Relaxed structures from a DFT study of N on Si's site next to N on Si's site in Si (Fd-3m)

They can include metastable forms and reference structures, such as a clean host or a free molecule. Learned potentials proposed many of the starting structures, and made any amorphous part.

A periodic cell (N2Si254), relaxed in HSE06:
256
Lattice="-10.8781 10.8781 10.8781 10.8781 -10.8781 10.8781 10.8781 10.8781 -10.8781" pbc="T T T"
Si 9.521 9.527 -9.514
Si 10.878 8.159 -8.156
Si 8.156 10.885 -8.155
Si 9.516 6.797 -6.793
Si 6.8 9.521 -6.792
Si 10.875 5.436 -5.431
Si 13.604 8.149 -5.438
Si 8.155 8.156 -5.431
Si 5.456 10.883 -5.417
Si 10.867 10.885 -5.438
Si 9.506 4.077 -4.073
Si 6.796 6.787 -4.073
Si 12.238 6.801 -4.068
Si 4.1 9.513 -4.061
Si 9.52 9.519 -4.068
Si 14.959 4.108 -4.046
Si 6.827 12.24 -4.046
Si 16.328 2.725 -2.721
Si 10.875 2.753 -2.691
Si 8.164 5.446 -2.704
Si 13.602 5.492 -2.664
Si 5.472 8.156 -2.69
Si 10.883 8.164 -2.708
Si 2.726 10.875 -2.717
Si 8.211 10.883 -2.664
Si 5.444 13.609 -2.721
Si 14.959 1.368 -1.362
Si 6.791 4.072 -1.375
Si 4.081 6.765 -1.389
Si 1.362 9.511 -1.362
Si 4.087 12.24 -1.362
Si 12.232 4.135 -1.306
Si 9.53 6.811 -1.335
Si 6.854 9.513 -1.306
Si 16.318 0.005 -0.001
Si 2.718 2.717 -0.011
Si 8.16 2.731 -0.006
Si 13.596 2.73 0.003
Si 5.45 5.441 -0.006
Si 2.724 8.136 -0.018
Si 0.003 10.869 0.004
Si 5.449 10.877 0.003
Si 2.724 13.599 -0.001
Si 0.008 16.314 0.013
Si 10.896 5.531 0.087
Si 8.25 8.177 0.087
Si 1.354 6.78 1.338
Si 14.956 -1.358 1.36
Si 1.352 1.369 1.359
Si 6.8 1.362 1.352
Si 12.23 1.361 1.35
Si 17.678 1.368 1.357
Si 4.081 4.081 1.351
Si 9.525 4.097 1.364
Si 14.95 4.091 1.366
Si 6.816 6.806 1.364
Si 4.08 9.511 1.35
Si 1.361 12.237 1.36
Si 6.81 12.231 1.366
Si -1.348 14.96 1.368
Si 4.087 14.96 1.357
Si 1.368 17.681 1.364
Si 12.24 6.935 1.511
Si 9.654 9.522 1.511
Si 16.312 -2.716 2.728
Si 2.718 -0.001 2.716
Si 8.156 -0.004 2.712
Si 13.596 0.003 2.72
Si -0.023 2.738 2.715
Si 5.439 2.721 2.714
Si 10.88 2.723 2.717
Si 16.314 2.73 2.72
Si 2.715 5.437 2.713
Si 8.167 5.448 2.726
Si 13.591 5.453 2.725
Si -0.002 8.149 2.712
Si 5.442 8.161 2.717
Si 2.722 10.877 2.72
Si 8.172 10.872 2.725
Si 0.003 13.593 2.728
Si 5.449 13.595 2.72
Si 2.726 16.315 2.723
Si 11.007 8.288 3.092
Si 14.954 -4.084 4.082
Si 1.36 -1.359 4.083
Si 6.8 -1.367 4.076
Si 12.238 -1.364 4.079
Si -1.379 1.381 4.084
Si 4.078 1.359 4.077
Si 9.521 1.356 4.071
Si 14.966 1.361 4.086
Si 1.352 4.081 4.076
Si 6.801 4.082 4.079
Si 12.231 4.086 4.085
Si -1.372 6.801 4.079
Si 4.074 6.802 4.071
Si 9.51 6.791 4.129
Si 14.805 6.935 4.076
Si 1.355 9.519 4.079
Si 6.805 9.512 4.085
Si 9.654 12.086 4.076
Si -1.365 12.235 4.082
Si 4.08 12.247 4.086
Si 1.362 14.959 4.086
N 11.895 9.176 4.421
Si 13.225 8.288 5.309
Si 11.007 10.505 5.309
Si 8.155 -2.728 5.442
Si 13.604 -2.721 5.449
Si 5.434 -0.009 5.435
Si 10.877 -0.003 5.439
Si 2.71 2.715 5.435
Si 8.155 2.706 5.431
Si 13.599 2.723 5.437
Si -2.749 2.753 5.442
Si -0.009 5.436 5.442
Si 5.425 5.436 5.431
Si -2.732 8.164 5.433
Si 2.716 8.159 5.439
Si -0.002 10.885 5.449
Si 5.442 10.881 5.436
Si -2.739 13.59 5.435
Si 10.848 5.404 5.468
Si 8.123 8.129 5.468
Si 2.724 13.616 5.461
Si -4.172 12.219 6.712
Si 6.796 -4.086 6.811
Si 12.237 -4.091 6.796
Si 4.076 -1.363 6.803
Si 9.516 -1.366 6.8
Si 1.356 1.357 6.803
Si 6.8 1.351 6.786
Si 12.246 1.355 6.795
Si 9.501 4.048 6.815
Si -1.367 4.077 6.811
Si 4.07 4.081 6.786
Si 14.952 4.097 6.791
Si -4.105 6.811 6.786
Si 1.353 6.797 6.8
Si 6.767 6.782 6.815
Si 12.187 6.792 6.806
Si -1.372 9.518 6.796
Si 4.074 9.527 6.795
Si 9.511 9.468 6.805
Si 6.816 12.233 6.791
Si 1.354 12.259 6.817
Si 13.602 -5.495 8.105
Si 5.455 2.736 8.128
Si 13.59 5.448 8.149
Si -5.527 8.177 8.066
Si -2.776 10.883 8.105
Si 8.167 10.871 8.149
Si -5.453 13.585 8.134
Si 8.164 -5.455 8.152
Si 5.431 -2.716 8.177
Si 10.875 -2.728 8.161
Si 2.724 0.005 8.166
Si 8.155 0 8.162
Si 0.003 2.712 8.177
Si 10.886 2.707 8.161
Si -2.736 5.446 8.152
Si 2.719 5.436 8.162
Si 8.154 5.435 8.162
Si 10.848 8.129 8.194
Si -0.009 8.156 8.161
Si 5.425 8.167 8.161
Si 2.715 10.885 8.161
Si 12.232 -6.853 9.463
Si 6.791 -6.783 9.525
Si 9.506 -4.086 9.52
Si 1.364 -1.354 9.533
Si 6.788 -1.353 9.528
Si 4.107 1.388 9.484
Si 9.53 1.351 9.516
Si -4.065 4.072 9.525
Si 1.366 4.07 9.528
Si 6.801 4.082 9.515
Si 12.237 4.082 9.515
Si -6.804 6.806 9.5
Si -1.367 6.787 9.52
Si 4.07 6.811 9.516
Si 9.501 6.782 9.55
Si -4.134 9.513 9.462
Si 1.352 9.521 9.516
Si 6.801 9.518 9.515
Si 12.231 9.512 9.511
Si -6.806 12.231 9.507
Si -1.394 12.24 9.489
Si 4.06 -3.993 9.61
Si -1.274 1.341 9.61
Si 10.874 -5.468 10.845
Si -2.749 8.156 10.845
Si 10.88 -10.875 10.874
Si 8.16 -8.153 10.866
Si 5.426 -5.415 10.891
Si 8.139 -2.716 10.886
Si 5.445 0.05 10.871
Si -2.696 2.707 10.891
Si 2.768 2.726 10.871
Si 8.189 2.736 10.862
Si -5.434 5.441 10.866
Si 0.003 5.421 10.886
Si 5.455 5.47 10.862
Si -8.157 8.161 10.874
Si 2.71 8.162 10.882
Si 8.155 8.167 10.891
Si -5.443 10.877 10.867
Si -0.023 10.883 10.86
Si 2.715 -2.569 11.015
Si 0.15 -0.004 11.015
Si 9.484 -6.77 12.235
Si 9.513 -1.363 12.24
Si 6.833 1.388 12.209
Si 4.107 4.114 12.209
Si -4.051 6.765 12.235
Si 1.356 6.794 12.24
Si 6.801 6.811 12.246
Si -6.79 9.511 12.237
Si -1.379 9.513 12.216
Si 6.706 -3.993 12.257
Si -1.274 3.987 12.257
Si 3.948 -0.988 12.368
Si 1.731 1.23 12.368
N 3.061 0.342 13.255
Si 5.445 2.727 13.548
Si 8.102 -5.386 13.593
Si 5.301 -2.569 13.601
Si 8.151 0.005 13.592
Si 0.15 2.582 13.601
Si -2.667 5.383 13.593
Si 2.724 5.432 13.592
Si 8.155 5.436 13.597
Si -5.422 8.137 13.593
Si -0.011 8.157 13.59
Si 3.949 1.23 14.585
Si 6.744 -6.743 14.962
Si 6.783 -1.354 14.952
Si -4.024 4.025 14.962
Si 1.364 4.064 14.952
Si 6.789 4.07 14.951
Si -6.778 6.78 14.962
Si -1.358 6.787 14.957
Si 5.302 -0.004 16.166
Si 2.715 2.583 16.166
Si 5.352 -5.347 16.298
Si -2.628 2.633 16.298
Si -5.406 5.41 16.32
Si 0.005 5.427 16.311
Si 5.431 5.421 16.313
Si 3.927 -1.356 17.54
Si 1.362 1.209 17.54
Si 4.06 3.987 17.59
Si -1.348 4.054 17.664
Si 0.018 2.633 18.945
Si 2.713 -0.006 19.022
Si -1.353 1.355 20.378

A periodic cell (N2Si254), relaxed in DD-r2SCAN (8.5% exact exchange):
256
Lattice="-10.8755 10.8755 10.8755 10.8755 -10.8755 10.8755 10.8755 10.8755 -10.8755" pbc="T T T"
Si 9.52 9.525 -9.512
Si 10.875 8.157 -8.154
Si 8.154 10.882 -8.153
Si 9.514 6.796 -6.791
Si 6.799 9.519 -6.79
Si 10.873 5.435 -5.429
Si 13.601 8.147 -5.436
Si 8.154 8.154 -5.429
Si 5.456 10.88 -5.416
Si 10.866 10.882 -5.436
Si 9.504 4.076 -4.072
Si 6.795 6.786 -4.072
Si 12.235 6.8 -4.067
Si 4.099 9.511 -4.06
Si 9.518 9.516 -4.067
Si 14.956 4.107 -4.045
Si 6.825 12.238 -4.045
Si 16.325 2.725 -2.72
Si 10.872 2.752 -2.69
Si 8.163 5.444 -2.703
Si 13.599 5.49 -2.663
Si 5.47 8.154 -2.69
Si 10.882 8.163 -2.707
Si 2.726 10.872 -2.716
Si 8.209 10.88 -2.663
Si 5.443 13.606 -2.72
Si 14.956 1.367 -1.361
Si 6.79 4.072 -1.374
Si 4.081 6.764 -1.387
Si 1.362 9.509 -1.361
Si 4.086 12.237 -1.361
Si 12.23 4.133 -1.306
Si 9.528 6.81 -1.334
Si 6.852 9.511 -1.306
Si 0.002 0.003 -0.004
Si 16.315 0.005 -0.001
Si 2.718 2.716 -0.01
Si 8.158 2.73 -0.005
Si 13.594 2.73 0.003
Si 5.449 5.44 -0.005
Si 2.723 8.135 -0.017
Si 0.003 10.867 0.004
Si 5.449 10.875 0.003
Si 2.724 13.596 -0.001
Si 0.008 16.311 0.013
Si 10.893 5.528 0.086
Si 8.247 8.175 0.086
Si 1.355 6.779 1.339
Si 14.953 -1.357 1.36
Si 1.352 1.369 1.359
Si 6.799 1.362 1.352
Si 12.228 1.361 1.351
Si 17.675 1.367 1.358
Si 4.081 4.081 1.352
Si 9.523 4.096 1.364
Si 14.947 4.09 1.366
Si 6.815 6.804 1.364
Si -1.364 9.513 1.363
Si 4.079 9.509 1.351
Si 1.362 12.235 1.36
Si 6.809 12.229 1.366
Si -1.347 14.956 1.368
Si 4.086 14.956 1.358
Si 1.368 17.676 1.364
Si 12.239 6.932 1.509
Si 9.651 9.52 1.509
Si 16.309 -2.715 2.728
Si 2.718 -0.001 2.716
Si 8.154 -0.003 2.713
Si 13.594 0.003 2.72
Si -0.021 2.737 2.715
Si 5.439 2.72 2.714
Si 10.878 2.723 2.717
Si 16.31 2.73 2.72
Si 2.716 5.436 2.713
Si 8.166 5.448 2.726
Si 13.589 5.452 2.725
Si -0.001 8.147 2.712
Si 5.442 8.159 2.717
Si 2.722 10.875 2.72
Si 8.171 10.87 2.725
Si 0.003 13.591 2.728
Si 5.449 13.592 2.72
Si 2.726 16.311 2.723
Si 11.006 8.288 3.087
Si 14.951 -4.083 4.082
Si 1.36 -1.359 4.082
Si 6.799 -1.366 4.076
Si 12.235 -1.363 4.078
Si -1.378 1.381 4.084
Si 4.078 1.359 4.077
Si 9.52 1.356 4.07
Si 14.963 1.361 4.086
Si 1.352 4.08 4.076
Si 6.8 4.082 4.079
Si 12.229 4.085 4.085
Si -1.371 6.8 4.079
Si 4.074 6.801 4.07
Si 9.511 6.792 4.127
Si 14.805 6.932 4.075
Si 1.356 9.517 4.078
Si 6.804 9.51 4.085
Si 9.651 12.086 4.075
Si -1.364 12.232 4.082
Si 4.079 12.244 4.086
Si 1.362 14.956 4.086
N 11.894 9.175 4.42
Si 13.227 8.288 5.307
Si 11.006 10.508 5.307
Si 8.154 -2.727 5.441
Si 13.601 -2.72 5.448
Si 5.434 -0.009 5.435
Si 10.876 -0.002 5.438
Si 2.71 2.715 5.435
Si 8.154 2.707 5.43
Si 13.597 2.723 5.436
Si -2.747 2.752 5.441
Si -0.008 5.435 5.441
Si 5.425 5.435 5.43
Si -2.731 8.163 5.432
Si 2.716 8.157 5.438
Si -0.002 10.882 5.448
Si 5.442 10.878 5.436
Si -2.737 13.587 5.434
Si 10.847 5.404 5.467
Si 8.123 8.128 5.467
Si 2.723 13.612 5.46
Si -4.169 12.217 6.713
Si 6.795 -4.084 6.809
Si 12.235 -4.089 6.795
Si 4.076 -1.362 6.802
Si 9.514 -1.365 6.799
Si 1.357 1.357 6.802
Si 6.8 1.351 6.786
Si 12.243 1.356 6.794
Si 9.5 4.048 6.814
Si -1.365 4.076 6.809
Si 4.07 4.081 6.786
Si 14.949 4.096 6.791
Si -4.103 6.81 6.785
Si 1.354 6.796 6.799
Si 6.767 6.781 6.814
Si 12.186 6.792 6.803
Si -1.371 9.516 6.795
Si 4.074 9.525 6.794
Si 9.511 9.468 6.803
Si 6.815 12.231 6.791
Si 1.355 12.256 6.816
Si 13.599 -5.493 8.105
Si 5.453 2.735 8.127
Si 13.587 5.448 8.147
Si -5.523 8.175 8.067
Si -2.774 10.88 8.105
Si 8.166 10.869 8.147
Si -5.45 13.582 8.133
Si 8.163 -5.453 8.151
Si 5.43 -2.715 8.175
Si 10.873 -2.727 8.16
Si 2.724 0.006 8.164
Si 8.153 0 8.161
Si 0.004 2.712 8.175
Si 10.883 2.707 8.16
Si -2.734 5.444 8.151
Si 2.719 5.434 8.161
Si 8.153 5.434 8.161
Si 10.847 8.128 8.191
Si -0.008 8.154 8.16
Si 5.425 8.165 8.16
Si 2.716 10.882 8.159
Si 6.79 -6.782 9.523
Si 12.23 -6.85 9.462
Si 9.504 -4.084 9.519
Si 1.365 -1.354 9.531
Si 6.787 -1.353 9.527
Si 4.106 1.388 9.483
Si 9.528 1.351 9.514
Si -4.063 4.072 9.523
Si 1.366 4.068 9.527
Si 6.8 4.082 9.513
Si 12.235 4.082 9.513
Si -6.802 6.804 9.499
Si -1.365 6.786 9.519
Si 4.07 6.809 9.514
Si 9.5 6.781 9.547
Si -4.131 9.511 9.462
Si 1.352 9.519 9.515
Si 6.801 9.516 9.513
Si 12.229 9.51 9.51
Si -6.804 12.229 9.505
Si -1.392 12.238 9.488
Si 4.06 -3.993 9.607
Si -1.274 1.341 9.607
Si 10.872 -5.466 10.843
Si -2.747 8.154 10.843
Si 8.158 -8.151 10.865
Si 5.425 -5.413 10.889
Si 8.138 -2.715 10.883
Si 5.443 0.048 10.871
Si -2.695 2.706 10.889
Si 2.767 2.724 10.871
Si 8.186 2.735 10.86
Si -5.432 5.44 10.865
Si 0.004 5.42 10.883
Si 5.453 5.468 10.86
Si -8.154 8.159 10.872
Si 2.71 8.16 10.88
Si 8.154 8.165 10.888
Si -5.44 10.875 10.865
Si -0.021 10.88 10.858
Si 2.715 -2.57 11.011
Si 0.149 -0.004 11.011
Si 9.483 -6.769 12.233
Si 6.83 1.388 12.207
Si 4.106 4.112 12.207
Si -4.05 6.764 12.233
Si 1.357 6.793 12.238
Si 6.8 6.809 12.244
Si -6.788 9.509 12.234
Si -1.378 9.511 12.214
Si 6.706 -3.993 12.254
Si -1.274 3.988 12.254
Si 3.947 -0.992 12.367
Si 1.727 1.228 12.367
N 3.059 0.341 13.254
Si 5.443 2.724 13.547
Si 8.102 -5.385 13.59
Si 5.302 -2.57 13.599
Si 8.15 0.006 13.589
Si 0.149 2.584 13.599
Si -2.666 5.383 13.59
Si 2.724 5.431 13.589
Si 8.153 5.434 13.595
Si -5.42 8.135 13.59
Si -0.01 8.155 13.588
Si 3.947 1.228 14.587
Si 6.782 -1.354 14.949
Si 1.365 4.064 14.949
Si 6.787 4.068 14.948
Si 6.744 -6.742 14.959
Si -4.024 4.026 14.959
Si -6.776 6.779 14.959
Si -1.357 6.786 14.954
Si 5.302 -0.004 16.165
Si 2.715 2.584 16.165
Si 5.352 -5.347 16.296
Si -2.628 2.634 16.296
Si -5.405 5.409 16.317
Si 0.006 5.426 16.308
Si 5.43 5.42 16.31
Si 3.929 -1.356 17.538
Si 1.363 1.21 17.538
Si 4.06 3.988 17.588
Si -1.347 4.054 17.661
Si 0.018 2.634 18.942
Si 2.713 -0.005 19.018
Si -1.352 1.355 20.374

A periodic cell (N2Si254), relaxed in r2SCAN:
256
Lattice="-10.8885 10.8885 10.8885 10.8885 -10.8885 10.8885 10.8885 10.8885 -10.8885" pbc="T T T"
Si 9.531 9.536 -9.523
Si 10.889 8.167 -8.163
Si 8.164 10.895 -8.163
Si 9.526 6.804 -6.799
Si 6.807 9.53 -6.798
Si 10.886 5.442 -5.435
Si 8.164 8.164 -5.435
Si 13.618 8.157 -5.442
Si 5.462 10.893 -5.422
Si 10.879 10.896 -5.442
Si 9.516 4.081 -4.077
Si 6.803 6.794 -4.077
Si 12.25 6.808 -4.071
Si 4.104 9.523 -4.064
Si 9.53 9.528 -4.071
Si 14.974 4.111 -4.05
Si 6.833 12.252 -4.05
Si 16.344 2.728 -2.723
Si 10.885 2.755 -2.693
Si 8.173 5.451 -2.706
Si 13.615 5.497 -2.667
Si 5.477 8.163 -2.693
Si 10.895 8.173 -2.71
Si 2.729 10.885 -2.719
Si 8.219 10.893 -2.667
Si 5.45 13.622 -2.723
Si 14.974 1.369 -1.363
Si 6.799 4.076 -1.376
Si 4.086 6.772 -1.389
Si 1.364 9.52 -1.362
Si 4.091 12.252 -1.363
Si 12.245 4.138 -1.308
Si 9.54 6.818 -1.336
Si 6.86 9.523 -1.308
Si 0.002 0.003 -0.004
Si 16.334 0.005 -0.001
Si 2.722 2.719 -0.01
Si 8.168 2.734 -0.005
Si 13.61 2.733 0.003
Si 5.456 5.446 -0.005
Si 2.727 8.145 -0.017
Si 0.004 10.88 0.004
Si 5.455 10.888 0.003
Si 2.727 13.612 -0.001
Si 0.008 16.33 0.013
Si 10.906 5.535 0.086
Si 8.257 8.184 0.086
Si 1.356 6.787 1.34
Si 14.971 -1.359 1.362
Si 1.354 1.37 1.36
Si 6.807 1.363 1.354
Si 12.242 1.362 1.352
Si 17.696 1.369 1.359
Si 4.085 4.085 1.354
Si 9.534 4.101 1.366
Si 14.965 4.095 1.368
Si 6.823 6.812 1.366
Si -1.365 9.525 1.364
Si 4.084 9.52 1.352
Si 1.363 12.249 1.362
Si 6.817 12.243 1.368
Si -1.349 14.974 1.37
Si 4.091 14.974 1.359
Si 1.369 17.697 1.365
Si 12.253 6.94 1.51
Si 9.662 9.531 1.51
Si 16.329 -2.718 2.731
Si 2.721 -0.001 2.719
Si 8.164 -0.003 2.716
Si 13.61 0.003 2.723
Si -0.021 2.74 2.718
Si 5.445 2.723 2.718
Si 10.891 2.726 2.72
Si 16.33 2.733 2.723
Si 2.719 5.442 2.716
Si 8.176 5.454 2.73
Si 13.605 5.459 2.728
Si -0.002 8.157 2.716
Si 5.448 8.169 2.72
Si 2.725 10.888 2.723
Si 8.181 10.883 2.728
Si 0.004 13.607 2.731
Si 5.455 13.608 2.723
Si 2.729 16.331 2.726
Si 11.019 8.297 3.089
Si 14.969 -4.087 4.086
Si 1.361 -1.361 4.087
Si 6.807 -1.368 4.081
Si 12.25 -1.364 4.083
Si -1.379 1.382 4.088
Si 4.083 1.361 4.082
Si 9.531 1.357 4.075
Si 14.981 1.362 4.091
Si 1.354 4.085 4.081
Si 6.808 4.086 4.084
Si 12.244 4.09 4.089
Si -1.372 6.808 4.083
Si 4.079 6.809 4.075
Si 9.522 6.8 4.132
Si 14.823 6.941 4.08
Si 1.358 9.528 4.083
Si 6.812 9.522 4.089
Si 9.662 12.101 4.08
Si -1.365 12.247 4.086
Si 4.084 12.259 4.091
Si 1.364 14.974 4.091
N 11.908 9.186 4.425
Si 13.244 8.297 5.315
Si 11.019 10.522 5.314
Si 8.164 -2.73 5.447
Si 5.44 -0.009 5.441
Si 10.888 -0.002 5.445
Si 2.713 2.718 5.441
Si 8.164 2.71 5.437
Si 13.613 2.726 5.442
Si -2.751 2.755 5.448
Si -0.008 5.442 5.447
Si 5.432 5.442 5.437
Si -2.734 8.173 5.439
Si 2.72 8.166 5.445
Si 5.448 10.891 5.442
Si -2.74 13.603 5.441
Si 13.618 -2.724 5.454
Si 10.86 5.411 5.473
Si 8.133 8.138 5.473
Si -0.002 10.896 5.454
Si 2.727 13.629 5.466
Si -4.174 12.232 6.721
Si 6.803 -4.089 6.817
Si 12.25 -4.094 6.803
Si 4.081 -1.364 6.81
Si 9.526 -1.366 6.807
Si 1.358 1.359 6.81
Si 6.808 1.353 6.794
Si 12.258 1.357 6.802
Si -1.367 4.081 6.817
Si 4.075 4.086 6.794
Si 9.512 4.053 6.822
Si 14.967 4.101 6.799
Si -4.108 6.818 6.794
Si 1.356 6.804 6.807
Si 6.775 6.789 6.822
Si 12.201 6.8 6.811
Si -1.372 9.528 6.803
Si 4.079 9.536 6.802
Si 9.522 9.479 6.811
Si 6.823 12.245 6.799
Si 1.356 12.271 6.824
Si 13.615 -5.499 8.114
Si 5.46 2.738 8.137
Si -5.529 8.184 8.077
Si -2.777 10.893 8.114
Si -5.457 13.598 8.143
Si 8.173 -5.459 8.16
Si 5.437 -2.718 8.185
Si 10.886 -2.73 8.169
Si 2.727 0.005 8.174
Si 8.163 0 8.17
Si 0.004 2.715 8.185
Si 10.896 2.71 8.17
Si 2.722 5.441 8.17
Si 8.163 5.441 8.17
Si -2.737 5.451 8.16
Si 13.604 5.454 8.157
Si 10.86 8.138 8.2
Si -0.008 8.164 8.169
Si 5.432 8.174 8.17
Si 2.719 10.895 8.169
Si 8.176 10.882 8.157
Si 12.245 -6.858 9.473
Si 6.798 -6.79 9.535
Si 9.516 -4.089 9.53
Si 1.366 -1.356 9.543
Si 6.795 -1.354 9.538
Si 4.111 1.389 9.495
Si 9.539 1.353 9.526
Si -4.068 4.076 9.535
Si 1.368 4.073 9.538
Si 6.809 4.087 9.525
Si 12.249 4.086 9.525
Si -6.81 6.812 9.51
Si -1.367 6.794 9.53
Si 4.075 6.817 9.526
Si -4.136 9.523 9.473
Si 1.354 9.53 9.526
Si 6.808 9.527 9.525
Si 12.244 9.522 9.521
Si -6.812 12.243 9.516
Si -1.394 12.252 9.5
Si 4.065 -3.998 9.619
Si -1.276 1.343 9.619
Si 9.511 6.79 9.558
Si 8.168 -8.161 10.878
Si 10.885 -5.473 10.856
Si 5.432 -5.42 10.902
Si 8.148 -2.718 10.896
Si 5.45 0.048 10.884
Si -2.698 2.71 10.902
Si 2.77 2.728 10.884
Si 8.196 2.738 10.873
Si -5.439 5.446 10.878
Si 0.004 5.426 10.896
Si 5.46 5.474 10.873
Si -8.164 8.169 10.885
Si -2.751 8.163 10.856
Si 2.713 8.17 10.893
Si 8.164 8.174 10.901
Si -5.447 10.888 10.878
Si -0.021 10.893 10.871
Si 2.718 -2.573 11.024
Si 0.149 -0.004 11.024
Si 9.494 -6.777 12.247
Si 6.839 1.389 12.222
Si 4.111 4.117 12.222
Si -4.055 6.772 12.247
Si -6.796 9.52 12.249
Si -1.379 9.523 12.229
Si 6.715 -3.998 12.268
Si -1.276 3.993 12.268
Si 1.358 6.801 12.253
Si 6.808 6.817 12.258
Si 3.953 -0.994 12.381
Si 1.728 1.231 12.381
N 3.063 0.341 13.27
Si 8.111 -5.392 13.607
Si 5.309 -2.573 13.615
Si 8.16 0.005 13.606
Si 0.148 2.587 13.615
Si 5.45 2.728 13.563
Si -2.67 5.389 13.607
Si 2.727 5.438 13.606
Si 8.163 5.441 13.611
Si -5.426 8.145 13.607
Si -0.01 8.165 13.604
Si 3.953 1.231 14.606
Si 6.752 -6.751 14.977
Si 6.79 -1.356 14.967
Si -4.029 4.03 14.977
Si 1.366 4.068 14.967
Si 6.795 4.074 14.965
Si -6.784 6.787 14.977
Si -1.358 6.794 14.972
Si 5.309 -0.004 16.185
Si 2.718 2.587 16.185
Si 5.359 -5.354 16.316
Si -2.632 2.637 16.316
Si -5.412 5.416 16.336
Si 0.006 5.432 16.327
Si 5.437 5.426 16.329
Si 3.934 -1.357 17.559
Si 1.365 1.212 17.559
Si 4.065 3.993 17.609
Si -1.349 4.059 17.682
Si 2.716 -0.006 19.041
Si 0.018 2.637 18.965
Si -1.354 1.357 20.399
